Relaxed structures from a DFT study of CH3C(CH)(CH3)N adsorbed on Si-terminated hexagonal MoSi2(10-11)

They can include metastable forms and reference structures, such as a clean host or a free molecule. Learned potentials proposed many of the starting structures, and made any amorphous part.

A slab (C4H7Mo18NSi42), relaxed in rev-vdW-DF2 with the first 27 atoms held:
72
Lattice="10.3614 0 0 -1.1248 10.3002 0 0 0 22.5" pbc="T T F"
Si 4.466 0.665 6
Si 9.451 2.389 6.018
Si 7.545 4.098 6
Si 2.169 5.822 6.018
Si 0.262 7.532 6
Si 5.248 9.255 6.018
Si 1.502 1.751 6.596
Si 4.58 5.184 6.596
Si 7.659 8.617 6.596
Si 7.383 1.099 7.139
Mo 5.476 2.832 7.148
Si 0.1 4.532 7.139
Mo 8.555 6.265 7.148
Si 3.179 7.965 7.139
Mo 1.273 9.699 7.148
Mo 9.818 0.487 7.717
Mo 2.536 3.92 7.717
Mo 5.614 7.354 7.717
Si 3.408 1.566 8.296
Mo 8.417 3.292 8.287
Si 6.487 4.999 8.296
Mo 1.134 6.726 8.287
Si -0.796 8.433 8.296
Mo 4.213 10.159 8.287
Si 0.491 2.657 8.839
Si 3.57 6.09 8.839
Si 6.649 9.524 8.839
Si 1.399 0.374 9.344
Si 6.352 2.124 9.434
Si 4.474 3.813 9.386
Si 9.436 5.536 9.423
Si 7.559 7.234 9.361
Si 2.151 8.969 9.425
Si 8.744 1.484 10.079
Si 1.473 4.894 10.059
Si 4.536 8.356 10.144
Mo 2.362 2.55 10.458
Mo 5.413 6.022 10.502
Mo 8.479 9.433 10.508
Si 4.278 0.809 10.647
Si 7.342 4.274 10.628
Si 0.06 7.702 10.572
Mo 6.704 0.199 11.126
Mo 9.785 3.617 11.145
Mo 2.475 7 11.131
Mo 5.262 3.06 11.633
Mo 8.354 6.471 11.61
Mo 1.029 9.926 11.572
Si 0.392 1.339 11.722
Si 3.359 4.667 11.837
Si 6.559 8.132 11.789
Si 0.389 5.829 12.214
Si 7.707 2.384 12.261
Si 3.299 9.155 12.292
Si 3.168 1.719 12.834
Si 1.448 3.432 12.831
Si -0.876 8.581 12.806
Si 8.807 0.084 12.875
Si 6.234 5.186 12.884
Si 4.368 6.756 12.888
N 6.198 9.389 13.043
C 4.18 8.447 13.831
H 5.615 0.854 14.259
C 5.422 9.177 14.298
H 3.432 8.27 14.625
H 6.596 7.4 14.816
C 6.189 0.216 14.947
H 7.098 0.762 15.249
C 6.265 8.344 15.275
H 7.159 8.907 15.584
H 5.582 0.039 15.847
H 5.673 8.108 16.172

A slab (C4H7Mo18NSi42), relaxed in rev-vdW-DF2 with the first 27 atoms held:
72
Lattice="10.3614 0 0 -1.1248 10.3002 0 0 0 22.5" pbc="T T F"
Si 4.466 0.665 6
Si 9.451 2.389 6.018
Si 7.545 4.098 6
Si 2.169 5.822 6.018
Si 0.262 7.532 6
Si 5.248 9.255 6.018
Si 1.502 1.751 6.596
Si 4.58 5.184 6.596
Si 7.659 8.617 6.596
Si 7.383 1.099 7.139
Mo 5.476 2.832 7.148
Si 0.1 4.532 7.139
Mo 8.555 6.265 7.148
Si 3.179 7.965 7.139
Mo 1.273 9.699 7.148
Mo 9.818 0.487 7.717
Mo 2.536 3.92 7.717
Mo 5.614 7.354 7.717
Si 3.408 1.566 8.296
Mo 8.417 3.292 8.287
Si 6.487 4.999 8.296
Mo 1.134 6.726 8.287
Si -0.796 8.433 8.296
Mo 4.213 10.159 8.287
Si 0.491 2.657 8.839
Si 3.57 6.09 8.839
Si 6.649 9.524 8.839
Si 1.39 0.381 9.37
Si 6.392 2.09 9.399
Si 4.474 3.787 9.393
Si 9.43 5.539 9.416
Si 7.544 7.235 9.383
Si 2.15 8.958 9.416
Si 1.448 4.926 10.047
Si 8.771 1.484 10.086
Si 4.565 8.329 10.079
Si 4.288 0.818 10.508
Mo 2.36 2.577 10.511
Mo 5.416 5.949 10.546
Mo 8.493 9.427 10.477
Si 7.346 4.263 10.619
Si 0.057 7.683 10.6
Mo 6.705 0.193 11.153
Mo 9.777 3.626 11.154
Mo 2.499 7.066 11.164
Mo 5.251 2.96 11.64
Mo 8.389 6.482 11.612
Mo 1.041 9.906 11.604
Si 0.284 1.255 11.847
Si 3.38 4.768 11.815
Si 6.549 8.163 11.8
Si 3.422 9.364 12.235
Si 7.641 2.425 12.263
Si 0.407 5.798 12.275
Si 8.753 0.03 12.843
Si 3.286 1.58 12.759
Si 1.402 3.509 12.757
Si 4.55 7.126 12.769
Si 9.356 8.605 12.826
Si 5.974 5.116 13.042
N 4.35 4.224 13.279
C 2.551 2.771 14.11
C 3.704 3.717 14.531
H 2.474 5.515 14.745
H 5.138 2.09 14.81
H 2.079 2.289 14.978
C 3.183 4.916 15.337
C 4.732 2.949 15.368
H 5.572 3.61 15.64
H 4.019 5.567 15.638
H 2.668 4.564 16.242
H 4.266 2.582 16.294
